Relaxed structures from a DFT study of interstitial F at the threading edge (a-type) dislocation in GaN (P63mc)

They can include metastable forms and reference structures, such as a clean host or a free molecule. Learned potentials proposed many of the starting structures, and made any amorphous part.

The defect in the dipole's cell (FGa340N340, charge -1), relaxed in r2SCAN:
681
Lattice="27.1054 0 -0.0001 1.511 27.6512 -0.0001 0 0 10.3674" pbc="T T T"
Ga 19.52 1.541 0.002
Ga 16.191 1.604 0.002
Ga 22.857 1.595 0.002
Ga 12.819 1.772 0.003
Ga 26.249 1.758 0.003
Ga 2.558 1.945 0.003
Ga 9.425 1.955 0.003
Ga 5.995 2.131 0.001
Ga 17.883 4.286 0
Ga 21.161 4.274 0
Ga 14.595 4.381 -0.001
Ga 24.462 4.35 -0.001
Ga 4.122 4.74 0.004
Ga 7.867 4.758 0.005
Ga 19.522 7.009 -0.001
Ga 16.336 7.071 -0.001
Ga 10.044 7.402 0
Ga 17.975 9.804 0
Ga 21.073 9.771 -0.001
Ga 24.163 9.848 0
Ga 14.909 9.937 0.002
Ga 27.196 10.039 0.002
Ga 11.896 10.129 0.003
Ga 8.969 10.416 -0.001
Ga 13.501 12.894 0
Ga 10.527 13.122 0.003
Ga 4.452 13.265 0.002
Ga 7.514 13.285 0.003
Ga 12.076 15.862 0.003
Ga 2.899 15.972 0.003
Ga 9.045 16.013 0.006
Ga 5.97 16.054 0.005
Ga 13.676 18.61 0.001
Ga 1.293 18.689 0.001
Ga 10.61 18.748 0.006
Ga 4.389 18.797 0.005
Ga 7.506 18.816 0.006
Ga 15.415 21.321 0.003
Ga 26.659 21.371 0.002
Ga 2.719 21.503 0.004
Ga 12.273 21.461 0.004
Ga 5.909 21.566 0.005
Ga 9.099 21.55 0.005
Ga 21.032 23.638 0.012
Ga 17.498 23.899 0.002
Ga 24.575 23.921 0.002
Ga 14.113 24.102 0.003
Ga 27.979 24.128 0.004
Ga 10.793 24.243 0.004
Ga 4.212 24.26 0.004
Ga 7.506 24.298 0.004
Ga 19.346 26.471 0.001
Ga 22.719 26.473 0.001
Ga 15.933 26.665 0.005
Ga 26.148 26.671 0.005
Ga 2.453 26.858 0.005
Ga 12.544 26.853 0.005
Ga 5.838 27.007 0.003
Ga 9.172 27.005 0.003
F 21.026 20.74 1.714
N 17.977 9.81 1.945
N 21.077 9.774 1.943
N 14.905 9.949 1.949
N 24.17 9.854 1.944
N 27.211 10.05 1.945
N 11.878 10.143 1.948
N 3.035 10.375 1.927
N 8.943 10.418 1.928
N 5.989 10.65 1.905
N 19.525 12.552 1.931
N 22.573 12.574 1.93
N 16.5 12.697 1.94
N 25.584 12.768 1.938
N 13.508 12.912 1.945
N 1.437 13.065 1.938
N 10.532 13.134 1.942
N 4.439 13.292 1.933
N 7.527 13.313 1.934
N 21.037 15.278 1.897
N 18.043 15.413 1.923
N 24.025 15.458 1.922
N 15.079 15.681 1.94
N 26.977 15.78 1.937
N 12.083 15.878 1.945
N 2.89 15.989 1.942
N 9.056 16.03 1.945
N 5.971 16.067 1.944
N 19.588 18.078 1.886
N 22.469 18.101 1.885
N 16.681 18.439 1.926
N 25.374 18.499 1.923
N 13.669 18.624 1.947
N 1.3 18.699 1.945
N 4.391 18.804 1.95
N 19.521 1.524 1.968
N 16.192 1.584 1.969
N 22.857 1.571 1.968
N 26.253 1.731 1.968
N 12.816 1.75 1.968
N 2.563 1.92 1.97
N 9.419 1.935 1.971
N 5.995 2.098 1.978
N 17.882 4.274 1.963
N 21.163 4.26 1.962
N 24.471 4.333 1.963
N 14.588 4.369 1.964
N 0.73 4.498 1.966
N 11.243 4.538 1.968
N 4.169 4.713 1.975
N 7.818 4.732 1.977
N 19.524 7.005 1.955
N 22.732 7.027 1.955
N 16.324 7.07 1.957
N 25.953 7.142 1.956
N 13.121 7.21 1.959
N 2.092 7.361 1.955
N 9.893 7.414 1.957
N 5.212 7.798 1.955
N 6.78 7.809 1.956
N 7.51 18.823 1.951
N 10.613 18.76 1.95
N 18.471 21.156 1.956
N 23.584 21.182 1.955
N 15.401 21.328 1.96
N 26.67 21.371 1.958
N 2.72 21.498 1.957
N 9.101 21.548 1.958
N 12.272 21.462 1.958
N 5.91 21.562 1.958
N 21.032 23.632 1.988
N 17.485 23.889 1.97
N 24.587 23.906 1.969
N 14.109 24.081 1.965
N 27.984 24.102 1.965
N 4.213 24.24 1.964
N 10.794 24.226 1.965
N 7.507 24.283 1.965
N 19.347 26.453 1.974
N 22.718 26.453 1.974
N 15.93 26.641 1.97
N 26.151 26.642 1.97
N 2.454 26.828 1.968
N 12.544 26.828 1.968
N 5.835 26.982 1.97
N 9.176 26.982 1.97
Ga 17.85 0.661 2.594
Ga 21.192 0.66 2.594
Ga 14.47 0.826 2.597
Ga 24.587 0.825 2.597
Ga 0.892 1.01 2.598
Ga 11.081 1.012 2.598
Ga 4.31 1.182 2.595
Ga 7.679 1.183 2.595
Ga 16.219 3.432 2.595
Ga 19.52 3.372 2.595
Ga 22.829 3.417 2.594
Ga 12.882 3.589 2.596
Ga 26.184 3.567 2.596
Ga 2.483 3.758 2.6
Ga 9.499 3.775 2.6
Ga 5.995 3.975 2.601
Ga 17.909 6.117 2.594
Ga 21.134 6.102 2.594
Ga 14.687 6.213 2.595
Ga 24.372 6.174 2.594
Ga 0.527 6.333 2.594
Ga 11.45 6.378 2.595
Ga 3.817 6.535 2.595
Ga 8.176 6.557 2.597
Ga 19.519 8.845 2.594
Ga 16.402 8.913 2.596
Ga 22.649 8.866 2.594
Ga 25.756 8.979 2.596
Ga 13.324 9.055 2.598
Ga 1.7 9.186 2.599
Ga 10.292 9.247 2.6
Ga 4.611 9.555 2.593
Ga 7.378 9.571 2.594
Ga 17.979 11.645 2.591
Ga 21.057 11.605 2.589
Ga 24.131 11.687 2.591
Ga 14.944 11.795 2.595
Ga 27.153 11.894 2.593
Ga 11.947 11.996 2.595
Ga 3.007 12.198 2.594
Ga 8.973 12.24 2.596
Ga 5.988 12.406 2.596
Ga 19.512 14.371 2.58
Ga 22.574 14.392 2.58
Ga 16.494 14.533 2.588
Ga 25.586 14.602 2.587
Ga 13.523 14.764 2.591
Ga 1.438 14.899 2.591
Ga 10.528 14.967 2.596
Ga 4.447 15.097 2.597
Ga 7.507 15.118 2.598
Ga 21.036 17.059 2.561
Ga 18.037 17.23 2.56
Ga 24.031 17.273 2.558
Ga 15.121 17.531 2.584
Ga 26.945 17.62 2.584
Ga 12.106 17.716 2.595
Ga 2.869 17.812 2.595
Ga 5.955 17.889 2.597
Ga 9.049 17.854 2.598
Ga 19.624 19.817 2.551
Ga 22.438 19.838 2.552
Ga 16.863 20.272 2.587
Ga 25.201 20.326 2.587
Ga 1.173 20.523 2.6
Ga 13.801 20.456 2.599
Ga 4.33 20.631 2.597
Ga 10.668 20.59 2.597
Ga 7.503 20.652 2.597
Ga 19.13 22.903 2.585
Ga 22.936 22.924 2.585
Ga 15.733 23.133 2.591
Ga 26.347 23.173 2.591
Ga 2.58 23.323 2.593
Ga 12.415 23.289 2.593
Ga 5.87 23.393 2.594
Ga 9.138 23.381 2.594
Ga 21.031 25.524 2.589
Ga 17.591 25.715 2.595
Ga 24.481 25.729 2.595
Ga 14.194 25.907 2.597
Ga 27.897 25.925 2.597
Ga 4.174 26.075 2.595
Ga 7.506 26.123 2.595
Ga 10.83 26.064 2.595
N 20.241 19.864 4.415
N 21.821 19.876 4.416
N 17.913 6.122 4.548
N 21.127 6.109 4.547
N 14.711 6.214 4.547
N 24.347 6.179 4.546
N 0.447 6.325 4.543
N 11.534 6.365 4.545
N 3.561 6.494 4.524
N 8.438 6.514 4.526
N 19.516 8.839 4.538
N 16.403 8.902 4.54
N 22.643 8.86 4.538
N 13.341 9.039 4.54
N 25.741 8.967 4.537
N 1.662 9.167 4.534
N 10.333 9.223 4.537
N 4.539 9.539 4.505
N 7.453 9.555 4.507
N 17.968 11.628 4.53
N 21.056 11.592 4.528
N 24.14 11.671 4.529
N 14.937 11.778 4.536
N 27.159 11.879 4.533
N 11.941 11.975 4.538
N 3.004 12.191 4.526
N 8.979 12.232 4.528
N 5.99 12.37 4.516
N 19.5 14.348 4.512
N 22.588 14.37 4.511
N 16.489 14.524 4.526
N 25.594 14.595 4.525
N 13.513 14.743 4.536
N 1.448 14.886 4.531
N 10.52 14.954 4.537
N 4.455 15.08 4.531
N 7.5 15.1 4.533
N 21.039 17.011 4.469
N 18.075 17.246 4.49
N 23.999 17.292 4.489
N 15.138 17.514 4.532
N 26.931 17.609 4.53
N 12.11 17.705 4.541
N 2.865 17.803 4.538
N 9.045 17.845 4.542
N 5.952 17.882 4.541
N 17.099 20.243 4.537
N 24.97 20.299 4.537
N 17.846 0.69 4.563
N 21.196 0.691 4.562
N 14.469 0.851 4.56
N 24.587 0.854 4.56
N 0.89 1.038 4.561
N 11.082 1.035 4.562
N 4.314 1.214 4.566
N 7.674 1.214 4.566
N 16.218 3.45 4.556
N 19.519 3.39 4.556
N 22.828 3.438 4.556
N 12.889 3.604 4.557
N 26.177 3.587 4.556
N 2.47 3.772 4.564
N 9.512 3.786 4.565
N 5.996 4.034 4.577
N 13.877 20.449 4.554
N 28.205 20.52 4.552
N 4.308 20.633 4.55
N 10.688 20.589 4.551
N 7.502 20.654 4.55
N 19.2 22.938 4.557
N 22.869 22.96 4.556
N 15.767 23.134 4.559
N 26.315 23.177 4.558
N 2.568 23.337 4.556
N 12.426 23.299 4.557
N 5.867 23.406 4.555
N 9.14 23.392 4.555
N 21.032 25.571 4.57
N 17.598 25.738 4.564
N 24.474 25.756 4.564
N 14.199 25.926 4.561
N 27.892 25.948 4.561
N 4.176 26.1 4.561
N 7.505 26.143 4.56
N 10.828 26.086 4.561
Ga 4.884 7.716 5.089
Ga 7.111 7.731 5.092
Ga 19.521 1.544 5.186
Ga 16.191 1.606 5.187
Ga 22.858 1.597 5.186
Ga 12.82 1.769 5.187
Ga 26.247 1.755 5.187
Ga 2.556 1.941 5.187
Ga 9.426 1.952 5.187
Ga 5.995 2.129 5.184
Ga 17.883 4.287 5.184
Ga 21.161 4.275 5.184
Ga 14.595 4.382 5.183
Ga 24.463 4.351 5.183
Ga 0.709 4.511 5.181
Ga 11.264 4.546 5.181
Ga 4.121 4.739 5.188
Ga 7.867 4.757 5.189
Ga 19.522 7.011 5.183
Ga 22.718 7.034 5.183
Ga 16.336 7.073 5.183
Ga 25.908 7.146 5.181
Ga 13.169 7.209 5.182
Ga 1.944 7.354 5.182
Ga 10.044 7.402 5.184
Ga 17.974 9.807 5.185
Ga 21.073 9.774 5.183
Ga 14.912 9.943 5.185
Ga 24.164 9.851 5.185
Ga 27.193 10.045 5.185
Ga 11.897 10.131 5.187
Ga 3.011 10.376 5.182
Ga 8.969 10.416 5.183
Ga 5.99 10.575 5.172
Ga 19.519 12.547 5.181
Ga 22.579 12.569 5.181
Ga 16.497 12.694 5.182
Ga 25.587 12.767 5.182
Ga 13.502 12.897 5.185
Ga 1.443 13.058 5.184
Ga 10.528 13.123 5.187
Ga 4.451 13.266 5.186
Ga 7.515 13.286 5.187
Ga 21.038 15.259 5.18
Ga 18.052 15.426 5.176
Ga 24.019 15.472 5.176
Ga 15.077 15.666 5.183
Ga 26.981 15.77 5.183
Ga 12.079 15.863 5.188
Ga 2.896 15.973 5.188
Ga 9.046 16.014 5.19
Ga 5.969 16.055 5.189
Ga 19.646 18.083 5.165
Ga 22.416 18.103 5.167
Ga 16.727 18.412 5.192
Ga 25.333 18.475 5.192
Ga 13.695 18.604 5.191
Ga 1.276 18.682 5.191
Ga 10.62 18.747 5.191
Ga 4.381 18.796 5.191
Ga 7.506 18.816 5.191
Ga 18.823 21.117 5.189
Ga 23.24 21.144 5.188
Ga 15.552 21.29 5.191
Ga 26.524 21.338 5.191
Ga 2.671 21.495 5.189
Ga 9.112 21.547 5.189
Ga 12.322 21.453 5.19
Ga 5.897 21.563 5.189
Ga 21.032 23.686 5.198
Ga 17.518 23.89 5.196
Ga 24.555 23.911 5.197
Ga 14.133 24.081 5.189
Ga 27.96 24.106 5.189
Ga 10.802 24.234 5.188
Ga 4.203 24.251 5.188
Ga 7.506 24.293 5.188
Ga 19.346 26.481 5.188
Ga 22.719 26.483 5.188
Ga 15.938 26.659 5.19
Ga 26.143 26.665 5.19
Ga 2.447 26.849 5.189
Ga 12.55 26.844 5.189
Ga 5.837 27.002 5.187
Ga 9.174 27 5.187
N 19.574 18.106 7.045
N 22.485 18.125 7.046
N 17.882 4.274 7.146
N 21.163 4.26 7.146
N 24.471 4.333 7.147
N 14.588 4.369 7.148
N 0.73 4.498 7.15
N 19.524 7.006 7.139
N 22.732 7.027 7.139
N 16.324 7.071 7.14
N 25.953 7.142 7.14
N 13.122 7.21 7.142
N 2.092 7.361 7.138
N 9.893 7.414 7.141
N 5.211 7.798 7.138
N 6.78 7.809 7.139
N 17.977 9.812 7.129
N 21.077 9.776 7.127
N 24.169 9.856 7.128
N 14.906 9.95 7.132
N 11.878 10.143 7.132
N 27.211 10.051 7.127
N 3.035 10.375 7.111
N 8.943 10.418 7.112
N 5.988 10.65 7.088
N 19.525 12.558 7.115
N 22.573 12.58 7.115
N 16.501 12.7 7.122
N 25.583 12.771 7.119
N 13.507 12.913 7.13
N 1.437 13.066 7.122
N 10.532 13.134 7.126
N 4.439 13.292 7.117
N 7.527 13.313 7.118
N 21.037 15.292 7.096
N 18.042 15.427 7.104
N 24.026 15.472 7.103
N 15.078 15.683 7.126
N 26.978 15.783 7.122
N 12.083 15.879 7.129
N 2.89 15.989 7.125
N 9.056 16.031 7.128
N 5.971 16.068 7.128
N 16.685 18.44 7.124
N 25.371 18.499 7.123
N 13.674 18.622 7.13
N 1.295 18.697 7.128
N 4.389 18.803 7.133
N 7.51 18.823 7.134
N 10.616 18.759 7.134
N 18.569 21.151 7.081
N 23.485 21.176 7.079
N 15.459 21.307 7.127
N 26.612 21.351 7.126
N 2.703 21.494 7.136
N 9.105 21.546 7.139
N 12.291 21.458 7.137
N 5.906 21.56 7.139
N 14.115 24.073 7.148
N 27.978 24.093 7.147
N 4.21 24.236 7.147
N 10.797 24.223 7.148
N 7.507 24.281 7.148
N 19.521 1.524 7.151
N 16.193 1.584 7.153
N 22.857 1.571 7.152
N 12.816 1.749 7.152
N 26.253 1.73 7.151
N 2.563 1.919 7.154
N 9.42 1.933 7.155
N 5.995 2.098 7.161
N 11.243 4.537 7.151
N 4.168 4.713 7.159
N 7.818 4.732 7.16
N 21.031 23.626 7.175
N 17.493 23.883 7.158
N 24.579 23.9 7.158
N 19.348 26.452 7.16
N 22.717 26.452 7.159
N 15.932 26.64 7.153
N 26.15 26.64 7.153
N 2.452 26.825 7.151
N 12.545 26.825 7.151
N 5.835 26.981 7.153
N 9.177 26.98 7.154
Ga 21.036 17.11 7.735
Ga 17.851 0.66 7.779
Ga 21.192 0.659 7.779
Ga 14.47 0.825 7.78
Ga 24.587 0.823 7.78
Ga 0.891 1.008 7.781
Ga 11.082 1.01 7.781
Ga 4.309 1.181 7.778
Ga 7.679 1.182 7.778
Ga 16.219 3.432 7.779
Ga 19.52 3.371 7.778
Ga 22.829 3.417 7.778
Ga 12.882 3.589 7.779
Ga 26.184 3.567 7.779
Ga 2.483 3.757 7.784
Ga 9.499 3.775 7.784
Ga 5.995 3.974 7.784
Ga 17.909 6.118 7.778
Ga 21.134 6.102 7.777
Ga 14.687 6.214 7.778
Ga 24.371 6.174 7.777
Ga 0.527 6.333 7.777
Ga 11.45 6.378 7.778
Ga 3.817 6.535 7.779
Ga 8.176 6.557 7.781
Ga 19.52 8.846 7.777
Ga 16.402 8.914 7.78
Ga 22.648 8.867 7.778
Ga 25.755 8.98 7.78
Ga 13.324 9.055 7.781
Ga 1.699 9.187 7.782
Ga 10.292 9.247 7.784
Ga 4.61 9.555 7.777
Ga 7.378 9.571 7.777
Ga 17.979 11.649 7.775
Ga 21.057 11.61 7.772
Ga 24.131 11.691 7.774
Ga 14.945 11.797 7.777
Ga 27.151 11.896 7.776
Ga 11.947 11.996 7.779
Ga 3.007 12.198 7.779
Ga 8.973 12.24 7.78
Ga 5.988 12.407 7.779
Ga 19.509 14.383 7.765
Ga 22.577 14.405 7.765
Ga 16.499 14.54 7.771
Ga 25.581 14.609 7.77
Ga 13.523 14.765 7.777
Ga 1.438 14.9 7.777
Ga 10.528 14.968 7.78
Ga 4.447 15.098 7.781
Ga 7.507 15.118 7.782
Ga 18.067 17.26 7.773
Ga 24.002 17.304 7.774
Ga 15.127 17.534 7.779
Ga 26.939 17.623 7.779
Ga 12.11 17.718 7.78
Ga 2.866 17.813 7.781
Ga 5.954 17.89 7.781
Ga 9.05 17.855 7.781
Ga 19.897 19.933 7.781
Ga 22.162 19.954 7.782
Ga 16.963 20.269 7.79
Ga 25.101 20.322 7.789
Ga 1.142 20.523 7.771
Ga 13.833 20.457 7.771
Ga 4.321 20.631 7.776
Ga 10.677 20.591 7.776
Ga 7.503 20.653 7.777
Ga 19.141 22.881 7.793
Ga 22.925 22.903 7.793
Ga 15.741 23.119 7.775
Ga 26.34 23.158 7.775
Ga 2.577 23.319 7.776
Ga 12.419 23.286 7.775
Ga 5.869 23.392 7.777
Ga 9.139 23.379 7.777
Ga 21.031 25.519 7.782
Ga 17.592 25.711 7.78
Ga 24.48 25.725 7.78
Ga 14.197 25.902 7.778
Ga 27.895 25.92 7.778
Ga 4.173 26.073 7.778
Ga 7.506 26.122 7.778
Ga 10.831 26.062 7.778
N 19.578 19.771 9.607
N 22.492 19.798 9.606
N 17.847 0.685 9.747
N 21.195 0.686 9.747
N 14.467 0.856 9.744
N 24.589 0.859 9.743
N 0.893 1.044 9.744
N 11.08 1.042 9.745
N 4.316 1.218 9.749
N 7.673 1.217 9.749
N 16.219 3.449 9.74
N 19.519 3.388 9.74
N 22.827 3.437 9.739
N 12.889 3.606 9.741
N 26.177 3.589 9.74
N 2.471 3.774 9.747
N 9.511 3.788 9.748
N 17.913 6.12 9.731
N 21.127 6.107 9.731
N 14.711 6.213 9.731
N 24.347 6.178 9.73
N 0.447 6.324 9.727
N 11.533 6.365 9.729
N 3.562 6.493 9.707
N 8.438 6.514 9.709
N 19.516 8.836 9.722
N 16.403 8.9 9.723
N 22.643 8.857 9.721
N 13.339 9.035 9.723
N 25.741 8.964 9.72
N 1.665 9.163 9.717
N 10.332 9.222 9.72
N 4.54 9.538 9.689
N 7.453 9.555 9.69
N 17.968 11.624 9.714
N 21.056 11.587 9.711
N 24.14 11.667 9.713
N 14.93 11.768 9.719
N 27.166 11.868 9.716
N 11.939 11.973 9.722
N 3.006 12.189 9.709
N 8.978 12.231 9.712
N 5.99 12.369 9.699
N 19.499 14.343 9.697
N 22.589 14.364 9.696
N 16.468 14.495 9.708
N 25.615 14.566 9.707
N 13.506 14.739 9.721
N 1.454 14.883 9.715
N 10.517 14.952 9.72
N 4.458 15.077 9.715
N 7.5 15.098 9.716
N 21.038 17.038 9.657
N 18.017 17.177 9.696
N 24.053 17.223 9.697
N 15.109 17.509 9.72
N 26.957 17.604 9.718
N 12.095 17.701 9.725
N 2.879 17.8 9.722
N 9.04 17.842 9.725
N 5.956 17.879 9.724
N 16.849 20.286 9.729
N 25.218 20.346 9.728
N 1.19 20.526 9.725
N 13.784 20.455 9.727
N 4.336 20.634 9.729
N 10.658 20.589 9.73
N 7.501 20.654 9.731
N 15.728 23.159 9.744
N 26.353 23.204 9.743
N 2.584 23.346 9.74
N 12.41 23.308 9.741
N 5.871 23.41 9.739
N 9.135 23.395 9.739
N 17.588 25.749 9.747
N 24.484 25.767 9.746
N 14.19 25.941 9.743
N 27.902 25.964 9.742
N 4.18 26.107 9.743
N 7.505 26.147 9.743
N 10.824 26.092 9.744
N 5.996 4.036 9.76
N 19.146 22.93 9.763
N 22.923 22.955 9.762
N 21.032 25.548 9.758
Ga 4.885 7.716 10.273
Ga 7.111 7.732 10.275
Ga 21.038 15.28 10.337
Ga 19.595 18.107 10.303
Ga 22.462 18.134 10.303
Ga 16.71 18.433 10.336
Ga 25.345 18.497 10.335
Ga 0.709 4.511 10.365
Ga 11.264 4.547 10.365
Ga 22.718 7.032 10.366
Ga 25.908 7.144 10.365
Ga 13.168 7.206 10.365
Ga 1.945 7.352 10.366
Ga 3.012 10.375 10.365
Ga 5.99 10.575 10.355
Ga 19.52 12.544 10.361
Ga 22.577 12.566 10.361
Ga 16.489 12.679 10.365
Ga 25.595 12.752 10.365
Ga 1.444 13.056 10.366
Ga 18.031 15.395 10.353
Ga 24.039 15.441 10.353
Ga 15.074 15.664 10.36
Ga 26.984 15.769 10.36
Ga 18.607 21.085 10.355
Ga 23.457 21.116 10.355
